Relaxed structures from a DFT study of a neutral Sb atom on Si's site in clean Si(001)-2×1, strained by +1.5% in its plane

They can include metastable forms and reference structures, such as a clean host or a free molecule. Learned potentials proposed many of the starting structures, and made any amorphous part.

A slab (H32SbSi223, net moment 1 μB), relaxed in r2SCAN+rVV10 with the first 64 atoms held:
256
Lattice="15.6054 0 0 0 15.6054 0 0 0 30" pbc="T T F"
H 1.144 1.951 6
H 2.758 1.951 6
H 5.045 1.951 6
H 6.659 1.951 6
H 8.946 1.951 6
H 10.56 1.951 6
H 12.848 1.951 6
H 14.462 1.951 6
H 1.144 5.852 6
H 2.758 5.852 6
H 5.045 5.852 6
H 6.659 5.852 6
H 8.946 5.852 6
H 10.56 5.852 6
H 12.848 5.852 6
H 14.462 5.852 6
H 1.144 9.753 6
H 2.758 9.753 6
H 5.045 9.753 6
H 6.659 9.753 6
H 8.946 9.753 6
H 10.56 9.753 6
H 12.848 9.753 6
H 14.462 9.753 6
H 1.144 13.655 6
H 2.758 13.655 6
H 5.045 13.655 6
H 6.659 13.655 6
H 8.946 13.655 6
H 10.56 13.655 6
H 12.848 13.655 6
H 14.462 13.655 6
Si 0 1.951 6.955
Si 3.901 1.951 6.955
Si 7.803 1.951 6.955
Si 11.704 1.951 6.955
Si 0 5.852 6.955
Si 3.901 5.852 6.955
Si 7.803 5.852 6.955
Si 11.704 5.852 6.955
Si 0 9.753 6.955
Si 3.901 9.753 6.955
Si 7.803 9.753 6.955
Si 11.704 9.753 6.955
Si 0 13.655 6.955
Si 3.901 13.655 6.955
Si 7.803 13.655 6.955
Si 11.704 13.655 6.955
Si 0 0 8.3
Si 3.901 0 8.3
Si 7.803 0 8.3
Si 11.704 0 8.3
Si 0 3.901 8.3
Si 3.901 3.901 8.3
Si 7.803 3.901 8.3
Si 11.704 3.901 8.3
Si 0 7.803 8.3
Si 3.901 7.803 8.3
Si 7.803 7.803 8.3
Si 11.704 7.803 8.3
Si 0 11.704 8.3
Si 3.901 11.704 8.3
Si 7.803 11.704 8.3
Si 11.704 11.704 8.3
Si 1.951 0 9.639
Si 5.852 0 9.646
Si 9.754 0 9.639
Si 13.655 0 9.646
Si 1.951 3.901 9.639
Si 5.852 3.901 9.646
Si 9.753 3.901 9.639
Si 13.654 3.901 9.646
Si 1.951 7.803 9.639
Si 5.852 7.803 9.646
Si 9.754 7.803 9.638
Si 13.655 7.803 9.646
Si 1.951 11.704 9.639
Si 5.852 11.704 9.646
Si 9.753 11.704 9.639
Si 13.654 11.704 9.646
Si 1.951 1.95 10.979
Si 5.852 1.951 10.993
Si 9.753 1.951 10.978
Si 13.654 1.951 10.992
Si 1.951 5.852 10.979
Si 5.852 5.852 10.993
Si 9.753 5.852 10.978
Si 13.654 5.852 10.993
Si 1.951 9.753 10.979
Si 5.852 9.753 10.993
Si 9.753 9.753 10.978
Si 13.654 9.753 10.992
Si 1.951 13.655 10.979
Si 5.852 13.655 10.993
Si 9.753 13.655 10.978
Si 13.654 13.655 10.993
Si 0.008 1.95 12.329
Si 3.894 1.951 12.329
Si 7.811 1.95 12.329
Si 11.695 1.951 12.329
Si 0.008 5.853 12.328
Si 3.893 5.852 12.329
Si 7.811 5.852 12.329
Si 11.695 5.852 12.329
Si 0.008 9.752 12.328
Si 3.893 9.753 12.329
Si 7.811 9.752 12.329
Si 11.695 9.754 12.329
Si 0.008 13.655 12.329
Si 3.894 13.655 12.329
Si 7.811 13.655 12.329
Si 11.695 13.655 12.329
Si 0.008 0 13.673
Si 3.889 0 13.673
Si 7.812 0 13.674
Si 11.688 0 13.672
Si 0.015 3.902 13.671
Si 3.893 3.901 13.673
Si 7.819 3.901 13.672
Si 11.695 3.902 13.673
Si 0.008 7.802 13.674
Si 3.886 7.803 13.673
Si 7.811 7.802 13.674
Si 11.687 7.803 13.672
Si 0.015 11.703 13.671
Si 3.893 11.704 13.673
Si 7.819 11.703 13.672
Si 11.695 11.704 13.673
Si 1.948 0 15.04
Si 5.851 0 14.993
Si 9.75 0 15.044
Si 13.649 0 14.989
Si 1.954 3.902 15.042
Si 5.858 3.901 14.988
Si 9.757 3.902 15.044
Si 13.66 3.902 14.989
Si 1.946 7.803 15.043
Si 5.847 7.803 14.992
Si 9.749 7.803 15.045
Si 13.648 7.803 14.989
Si 1.954 11.703 15.042
Si 5.857 11.704 14.988
Si 9.757 11.704 15.044
Si 13.66 11.703 14.989
Si 5.856 1.953 16.324
Si 13.654 1.951 16.321
Si 5.852 5.85 16.322
Si 13.652 5.852 16.322
Si 5.851 9.755 16.322
Si 13.652 9.753 16.322
Si 5.856 13.652 16.323
Si 13.655 13.654 16.32
Si 1.952 1.95 16.395
Si 9.754 1.951 16.399
Si 1.95 5.852 16.399
Si 9.751 5.852 16.401
Si 1.95 9.753 16.399
Si 9.751 9.753 16.4
Si 1.951 13.655 16.395
Si 9.754 13.654 16.399
Si 15.566 1.947 17.699
Si 3.942 1.952 17.7
Si 7.766 1.955 17.709
Si 11.746 1.952 17.704
Si 3.942 5.851 17.704
Si 7.76 5.851 17.707
Si 11.743 5.85 17.706
Si 15.563 5.853 17.702
Si 3.941 9.754 17.704
Si 7.76 9.754 17.706
Si 11.742 9.754 17.706
Si 15.563 9.753 17.702
Si 3.942 13.653 17.7
Si 7.766 13.652 17.709
Si 11.746 13.652 17.704
Si 15.566 13.658 17.699
Si 3.983 0 19.037
Si 7.77 0 19.048
Si 11.79 0 19.041
Si 15.572 0 19.049
Si 3.937 3.9 19.048
Si 15.525 3.898 19.038
Si 3.985 7.802 19.044
Si 7.761 7.803 19.048
Si 11.778 7.802 19.046
Si 15.571 7.803 19.048
Si 3.936 11.705 19.048
Si 15.525 11.708 19.038
Si 7.729 3.905 19.057
Si 11.735 3.9 19.054
Si 7.728 11.701 19.056
Si 11.734 11.705 19.054
Si 1.986 0 20.261
Si 9.79 0 20.257
Si 1.918 3.9 20.26
Si 9.729 3.91 20.291
Si 1.984 7.803 20.263
Si 9.775 7.802 20.265
Si 1.917 11.706 20.261
Si 9.727 11.695 20.29
Si 5.876 0 20.503
Si 13.682 0 20.512
Si 5.824 3.901 20.514
Si 13.631 3.892 20.503
Si 5.875 7.803 20.516
Si 13.678 7.803 20.506
Si 5.823 11.704 20.513
Si 13.63 11.713 20.503
Si 9.761 1.941 21.581
Si 1.95 1.951 21.575
Si 1.95 5.85 21.575
Si 9.724 5.87 21.592
Si 9.722 9.735 21.591
Si 1.951 9.755 21.575
Si 1.949 13.655 21.576
Si 9.757 13.663 21.581
Si 5.846 1.945 21.897
Si 13.653 1.949 21.907
Si 5.853 5.849 21.907
Si 13.671 5.845 21.886
Si 5.853 9.757 21.906
Si 13.67 9.761 21.886
Si 5.845 13.661 21.897
Si 13.653 13.656 21.907
Si 3.777 1.848 23.115
Si 11.583 1.831 23.127
Si 7.918 2.024 23.106
Si 0.122 2.053 23.116
Si 0.126 5.743 23.117
Si 7.929 5.776 23.103
Si 11.594 5.879 23.084
Si 3.779 5.953 23.113
Si 3.779 9.654 23.113
Si 11.593 9.727 23.083
Si 7.928 9.833 23.103
Si 0.126 9.86 23.116
Si 0.122 13.553 23.116
Si 7.916 13.577 23.107
Si 3.778 13.76 23.116
Si 11.582 13.774 23.126
Si 1 0 23.844
Si 2.898 3.901 23.843
Si 10.672 3.863 23.844
Si 0.996 7.802 23.841
Si 2.9 11.706 23.843
Si 10.664 11.742 23.837
Si 8.814 15.603 23.848
Si 10.932 7.803 24.271
Si 3.225 0.001 24.53
Si 0.671 3.898 24.537
Si 8.452 3.893 24.462
Si 3.222 7.803 24.522
Si 0.675 11.707 24.533
Si 8.446 11.711 24.471
Si 11.039 -0.001 24.558
Sb 8.334 7.804 24.724

A slab (H32SbSi223, net moment 1 μB), relaxed in r2SCAN+rVV10 with the first 64 atoms held:
256
Lattice="15.6054 0 0 0 15.6054 0 0 0 30" pbc="T T F"
H 1.144 1.951 6
H 2.758 1.951 6
H 5.045 1.951 6
H 6.659 1.951 6
H 8.946 1.951 6
H 10.56 1.951 6
H 12.848 1.951 6
H 14.462 1.951 6
H 1.144 5.852 6
H 2.758 5.852 6
H 5.045 5.852 6
H 6.659 5.852 6
H 8.946 5.852 6
H 10.56 5.852 6
H 12.848 5.852 6
H 14.462 5.852 6
H 1.144 9.753 6
H 2.758 9.753 6
H 5.045 9.753 6
H 6.659 9.753 6
H 8.946 9.753 6
H 10.56 9.753 6
H 12.848 9.753 6
H 14.462 9.753 6
H 1.144 13.655 6
H 2.758 13.655 6
H 5.045 13.655 6
H 6.659 13.655 6
H 8.946 13.655 6
H 10.56 13.655 6
H 12.848 13.655 6
H 14.462 13.655 6
Si 0 1.951 6.955
Si 3.901 1.951 6.955
Si 7.803 1.951 6.955
Si 11.704 1.951 6.955
Si 0 5.852 6.955
Si 3.901 5.852 6.955
Si 7.803 5.852 6.955
Si 11.704 5.852 6.955
Si 0 9.753 6.955
Si 3.901 9.753 6.955
Si 7.803 9.753 6.955
Si 11.704 9.753 6.955
Si 0 13.655 6.955
Si 3.901 13.655 6.955
Si 7.803 13.655 6.955
Si 11.704 13.655 6.955
Si 0 0 8.3
Si 3.901 0 8.3
Si 7.803 0 8.3
Si 11.704 0 8.3
Si 0 3.901 8.3
Si 3.901 3.901 8.3
Si 7.803 3.901 8.3
Si 11.704 3.901 8.3
Si 0 7.803 8.3
Si 3.901 7.803 8.3
Si 7.803 7.803 8.3
Si 11.704 7.803 8.3
Si 0 11.704 8.3
Si 3.901 11.704 8.3
Si 7.803 11.704 8.3
Si 11.704 11.704 8.3
Si 1.951 0 9.639
Si 5.852 0 9.646
Si 9.753 0 9.639
Si 13.654 0 9.646
Si 1.951 3.901 9.639
Si 5.852 3.901 9.646
Si 9.754 3.901 9.639
Si 13.655 3.901 9.646
Si 1.95 7.803 9.639
Si 5.852 7.803 9.646
Si 9.753 7.803 9.639
Si 13.654 7.803 9.646
Si 1.951 11.704 9.639
Si 5.852 11.704 9.646
Si 9.754 11.704 9.639
Si 13.655 11.704 9.646
Si 1.95 1.95 10.979
Si 5.852 1.951 10.992
Si 9.753 1.951 10.978
Si 13.654 1.951 10.992
Si 1.95 5.852 10.979
Si 5.852 5.852 10.993
Si 9.753 5.852 10.979
Si 13.654 5.852 10.993
Si 1.951 9.753 10.979
Si 5.852 9.753 10.993
Si 9.754 9.753 10.979
Si 13.654 9.753 10.993
Si 1.95 13.655 10.979
Si 5.852 13.655 10.992
Si 9.753 13.655 10.978
Si 13.654 13.654 10.992
Si 0.007 1.95 12.329
Si 3.894 1.951 12.329
Si 7.812 1.951 12.329
Si 11.695 1.951 12.329
Si 0.008 5.852 12.329
Si 3.893 5.853 12.329
Si 7.812 5.852 12.329
Si 11.695 5.853 12.329
Si 0.008 9.753 12.329
Si 3.893 9.753 12.329
Si 7.812 9.753 12.329
Si 11.695 9.753 12.329
Si 0.007 13.655 12.329
Si 3.894 13.655 12.329
Si 7.811 13.654 12.329
Si 11.695 13.655 12.329
Si 0.011 0 13.673
Si 3.893 0 13.673
Si 7.819 0 13.672
Si 11.694 0 13.674
Si 0.008 3.901 13.672
Si 3.886 3.902 13.671
Si 7.812 3.901 13.673
Si 11.688 3.902 13.672
Si 0.015 7.802 13.674
Si 3.894 7.803 13.674
Si 7.82 7.802 13.673
Si 11.695 7.803 13.675
Si 0.008 11.704 13.672
Si 3.887 11.704 13.672
Si 7.812 11.704 13.673
Si 11.688 11.704 13.672
Si 1.952 0 15.039
Si 5.858 0 14.989
Si 9.757 0 15.044
Si 13.656 0 14.994
Si 1.947 3.901 15.041
Si 5.848 3.902 14.989
Si 9.75 3.902 15.044
Si 13.649 3.901 14.988
Si 1.955 7.803 15.043
Si 5.859 7.803 14.99
Si 9.758 7.803 15.046
Si 13.659 7.803 14.992
Si 1.947 11.704 15.041
Si 5.848 11.703 14.989
Si 9.75 11.704 15.044
Si 13.649 11.704 14.988
Si 5.853 1.951 16.32
Si 13.65 1.953 16.324
Si 13.655 5.849 16.322
Si 5.856 5.852 16.323
Si 5.856 9.753 16.323
Si 13.655 9.756 16.322
Si 5.853 13.654 16.321
Si 13.65 13.652 16.325
Si 1.949 1.949 16.394
Si 9.753 1.951 16.4
Si 1.952 5.851 16.397
Si 9.756 5.852 16.401
Si 1.952 9.754 16.397
Si 9.756 9.754 16.401
Si 1.949 13.656 16.394
Si 9.753 13.654 16.399
Si 3.94 1.946 17.697
Si 7.762 1.953 17.704
Si 11.74 1.954 17.71
Si 15.564 1.952 17.7
Si 11.747 5.849 17.707
Si 15.566 5.85 17.702
Si 3.944 5.852 17.702
Si 7.766 5.851 17.708
Si 3.944 9.753 17.701
Si 7.766 9.755 17.708
Si 11.747 9.756 17.707
Si 15.566 9.756 17.702
Si 3.94 13.658 17.697
Si 7.762 13.653 17.704
Si 11.74 13.651 17.71
Si 15.564 13.654 17.7
Si 3.932 0 19.046
Si 7.718 0 19.042
Si 11.735 0 19.049
Si 15.521 0 19.039
Si 3.982 3.896 19.036
Si 15.57 3.899 19.047
Si 3.938 7.803 19.047
Si 7.732 7.803 19.049
Si 11.75 7.803 19.044
Si 15.526 7.803 19.04
Si 3.981 11.709 19.036
Si 15.57 11.706 19.047
Si 7.773 3.9 19.055
Si 11.775 3.903 19.06
Si 7.773 11.705 19.055
Si 11.775 11.702 19.06
Si 1.914 0 20.261
Si 9.717 0.001 20.261
Si 1.984 3.899 20.259
Si 9.777 3.906 20.298
Si 1.92 7.803 20.261
Si 9.741 7.803 20.264
Si 1.984 11.706 20.259
Si 9.777 11.699 20.298
Si 5.82 0 20.508
Si 13.627 0 20.507
Si 5.875 3.891 20.501
Si 13.683 3.898 20.512
Si 5.83 7.802 20.507
Si 13.636 7.802 20.51
Si 5.875 11.714 20.501
Si 13.683 11.707 20.512
Si 9.746 1.941 21.588
Si 1.951 1.95 21.575
Si 1.953 5.85 21.572
Si 9.778 5.874 21.59
Si 9.778 9.732 21.591
Si 1.953 9.755 21.573
Si 1.951 13.655 21.575
Si 9.746 13.666 21.588
Si 5.852 1.946 21.904
Si 13.658 1.945 21.901
Si 5.837 5.841 21.884
Si 13.662 5.85 21.897
Si 5.836 9.763 21.885
Si 13.663 9.756 21.898
Si 5.852 13.659 21.904
Si 13.659 13.66 21.901
Si 0.123 1.846 23.116
Si 7.917 1.815 23.129
Si 11.587 2.032 23.115
Si 3.779 2.052 23.114
Si 3.778 5.745 23.114
Si 11.591 5.78 23.103
Si 7.919 5.858 23.063
Si 0.126 5.952 23.111
Si 0.126 9.652 23.112
Si 7.918 9.745 23.064
Si 11.591 9.825 23.103
Si 3.778 9.861 23.114
Si 3.779 13.555 23.114
Si 11.587 13.576 23.115
Si 0.124 13.757 23.116
Si 7.917 13.79 23.128
Si 2.899 0 23.844
Si 8.821 3.843 23.817
Si 1.002 3.899 23.842
Si 2.907 7.803 23.839
Si 1.003 11.705 23.843
Si 8.818 11.76 23.817
Si 10.691 0.001 23.857
Si 11.037 7.802 24.154
Si 0.675 -0.001 24.531
Si 3.228 3.898 24.53
Si 11.034 3.903 24.473
Si 0.683 7.801 24.521
Si 3.229 11.708 24.531
Si 11.032 11.703 24.469
Si 8.464 -0.001 24.57
Sb 8.468 7.801 24.749

A slab (H32SbSi223, net moment 1 μB), relaxed in r2SCAN+rVV10 with the first 64 atoms held:
256
Lattice="15.6054 0 0 0 15.6054 0 0 0 30" pbc="T T F"
H 1.144 1.951 6
H 2.758 1.951 6
H 5.045 1.951 6
H 6.659 1.951 6
H 8.946 1.951 6
H 10.56 1.951 6
H 12.848 1.951 6
H 14.462 1.951 6
H 1.144 5.852 6
H 2.758 5.852 6
H 5.045 5.852 6
H 6.659 5.852 6
H 8.946 5.852 6
H 10.56 5.852 6
H 12.848 5.852 6
H 14.462 5.852 6
H 1.144 9.753 6
H 2.758 9.753 6
H 5.045 9.753 6
H 6.659 9.753 6
H 8.946 9.753 6
H 10.56 9.753 6
H 12.848 9.753 6
H 14.462 9.753 6
H 1.144 13.655 6
H 2.758 13.655 6
H 5.045 13.655 6
H 6.659 13.655 6
H 8.946 13.655 6
H 10.56 13.655 6
H 12.848 13.655 6
H 14.462 13.655 6
Si 0 1.951 6.955
Si 3.901 1.951 6.955
Si 7.803 1.951 6.955
Si 11.704 1.951 6.955
Si 0 5.852 6.955
Si 3.901 5.852 6.955
Si 7.803 5.852 6.955
Si 11.704 5.852 6.955
Si 0 9.753 6.955
Si 3.901 9.753 6.955
Si 7.803 9.753 6.955
Si 11.704 9.753 6.955
Si 0 13.655 6.955
Si 3.901 13.655 6.955
Si 7.803 13.655 6.955
Si 11.704 13.655 6.955
Si 0 0 8.3
Si 3.901 0 8.3
Si 7.803 0 8.3
Si 11.704 0 8.3
Si 0 3.901 8.3
Si 3.901 3.901 8.3
Si 7.803 3.901 8.3
Si 11.704 3.901 8.3
Si 0 7.803 8.3
Si 3.901 7.803 8.3
Si 7.803 7.803 8.3
Si 11.704 7.803 8.3
Si 0 11.704 8.3
Si 3.901 11.704 8.3
Si 7.803 11.704 8.3
Si 11.704 11.704 8.3
Si 1.951 0 9.639
Si 5.852 0 9.646
Si 9.754 0 9.639
Si 13.654 0 9.646
Si 1.951 3.901 9.639
Si 5.852 3.901 9.646
Si 9.753 3.901 9.639
Si 13.654 3.901 9.646
Si 1.951 7.803 9.639
Si 5.852 7.803 9.646
Si 9.754 7.803 9.639
Si 13.655 7.803 9.646
Si 1.951 11.704 9.639
Si 5.852 11.704 9.646
Si 9.753 11.704 9.639
Si 13.654 11.704 9.646
Si 1.951 1.951 10.98
Si 5.853 1.951 10.992
Si 9.753 1.951 10.979
Si 13.654 1.951 10.993
Si 1.951 5.852 10.979
Si 5.853 5.852 10.992
Si 9.753 5.852 10.978
Si 13.654 5.852 10.992
Si 1.951 9.754 10.98
Si 5.853 9.753 10.992
Si 9.753 9.753 10.979
Si 13.654 9.753 10.993
Si 1.951 13.654 10.979
Si 5.853 13.655 10.992
Si 9.753 13.655 10.978
Si 13.653 13.655 10.992
Si 7.811 1.95 12.33
Si 0.008 1.95 12.329
Si 3.895 1.951 12.329
Si 11.695 1.951 12.33
Si 0.008 5.852 12.328
Si 3.894 5.852 12.329
Si 7.811 5.852 12.329
Si 11.695 5.852 12.329
Si 0.008 9.753 12.329
Si 3.895 9.754 12.329
Si 7.811 9.753 12.329
Si 11.695 9.754 12.33
Si 0.007 13.654 12.327
Si 3.895 13.655 12.329
Si 7.811 13.655 12.329
Si 11.694 13.655 12.329
Si 3.889 0 13.673
Si 7.812 -0.001 13.674
Si 11.687 0 13.672
Si 0.014 3.902 13.672
Si 3.894 3.902 13.674
Si 7.82 3.901 13.673
Si 11.695 3.902 13.674
Si 0.007 7.802 13.672
Si 3.887 7.803 13.672
Si 7.812 7.802 13.674
Si 11.687 7.803 13.672
Si 0.012 11.705 13.671
Si 3.895 11.704 13.674
Si 7.819 11.704 13.672
Si 11.693 11.705 13.674
Si 0.008 15.603 13.671
Si 5.85 0 14.993
Si 9.749 -0.001 15.046
Si 1.954 3.901 15.04
Si 5.859 3.901 14.991
Si 9.757 3.901 15.046
Si 13.658 3.901 14.991
Si 1.947 7.803 15.04
Si 5.848 7.803 14.991
Si 9.749 7.803 15.045
Si 13.648 7.802 14.989
Si 1.953 11.707 15.038
Si 5.86 11.706 14.991
Si 9.756 11.705 15.046
Si 13.656 11.704 14.991
Si 1.948 15.603 15.038
Si 13.649 15.603 14.987
Si 13.655 1.947 16.318
Si 5.857 1.952 16.325
Si 5.854 5.852 16.323
Si 13.651 5.853 16.323
Si 5.853 9.755 16.323
Si 13.648 9.752 16.322
Si 5.858 13.655 16.327
Si 13.653 13.655 16.324
Si 1.948 1.948 16.39
Si 9.755 1.95 16.401
Si 1.949 5.853 16.395
Si 9.755 5.852 16.401
Si 1.944 9.757 16.39
Si 9.752 9.753 16.401
Si 1.955 13.655 16.396
Si 9.754 13.655 16.403
Si 3.939 1.944 17.693
Si 7.767 1.95 17.712
Si 11.748 1.944 17.703
Si 15.566 1.945 17.698
Si 3.941 5.851 17.699
Si 7.764 5.853 17.707
Si 11.743 5.852 17.711
Si 15.563 5.853 17.701
Si 3.934 9.766 17.692
Si 7.762 9.756 17.709
Si 11.74 9.753 17.709
Si 15.56 9.754 17.698
Si 3.945 13.654 17.705
Si 7.766 13.657 17.713
Si 11.743 13.654 17.709
Si 15.569 13.656 17.698
Si 3.99 0.001 19.045
Si 3.924 3.893 19.035
Si 11.749 3.894 19.045
Si 15.522 3.898 19.035
Si 3.963 7.814 19.025
Si 15.559 7.805 19.043
Si 15.525 11.705 19.037
Si 15.578 15.602 19.045
Si 7.779 0.002 19.062
Si 7.735 3.905 19.054
Si 7.768 7.802 19.053
Si 11.772 7.803 19.058
Si 3.935 11.705 19.052
Si 7.729 11.704 19.056
Si 11.737 11.703 19.053
Si 11.784 15.604 19.054
Si 9.79 0.002 20.292
Si 1.913 3.894 20.259
Si 9.744 3.88 20.275
Si 1.969 7.808 20.256
Si 9.77 7.819 20.296
Si 1.916 11.705 20.264
Si 9.728 11.708 20.282
Si 1.99 15.604 20.263
Si 5.886 0.004 20.515
Si 5.814 3.874 20.492
Si 13.634 3.895 20.508
Si 5.859 7.838 20.484
Si 13.676 7.802 20.516
Si 5.826 11.71 20.515
Si 13.633 11.707 20.502
Si 13.692 15.598 20.505
Si 9.85 5.837 21.547
Si 1.958 1.948 21.578
Si 9.776 1.949 21.609
Si 1.913 5.853 21.557
Si 1.947 9.753 21.576
Si 9.759 9.767 21.609
Si 1.956 13.655 21.58
Si 9.761 13.654 21.594
Si 5.679 5.864 21.801
Si 5.867 1.948 21.921
Si 13.673 1.942 21.89
Si 13.655 5.843 21.9
Si 5.846 9.76 21.913
Si 13.66 9.762 21.893
Si 5.858 13.661 21.907
Si 13.661 13.65 21.898
Si 3.786 1.845 23.12
Si 11.623 1.832 23.113
Si 0.128 2.047 23.112
Si 7.95 2.02 23.134
Si 0.11 5.747 23.114
Si 11.601 5.919 23.134
Si 3.704 5.965 23.114
Si 3.77 9.652 23.118
Si 11.605 9.677 23.12
Si 0.118 9.858 23.115
Si 7.916 9.935 23.131
Si 0.124 13.552 23.114
Si 7.928 13.562 23.117
Si 11.598 13.745 23.114
Si 3.786 13.758 23.118
Sb 7.872 5.755 23.232
Si 2.887 3.889 23.841
Si 0.987 7.805 23.841
Si 2.902 11.709 23.844
Si 10.711 11.714 23.833
Si 1.004 15.602 23.845
Si 8.827 15.585 23.811
Si 10.773 3.854 23.868
Si 8.918 7.998 23.897
Si 0.667 3.898 24.526
Si 3.211 7.811 24.544
Si 11.13 7.814 24.549
Si 0.677 11.705 24.526
Si 3.229 15.603 24.533
Si 11.045 15.593 24.521
Si 8.486 11.749 24.56
Si 8.577 3.699 24.752
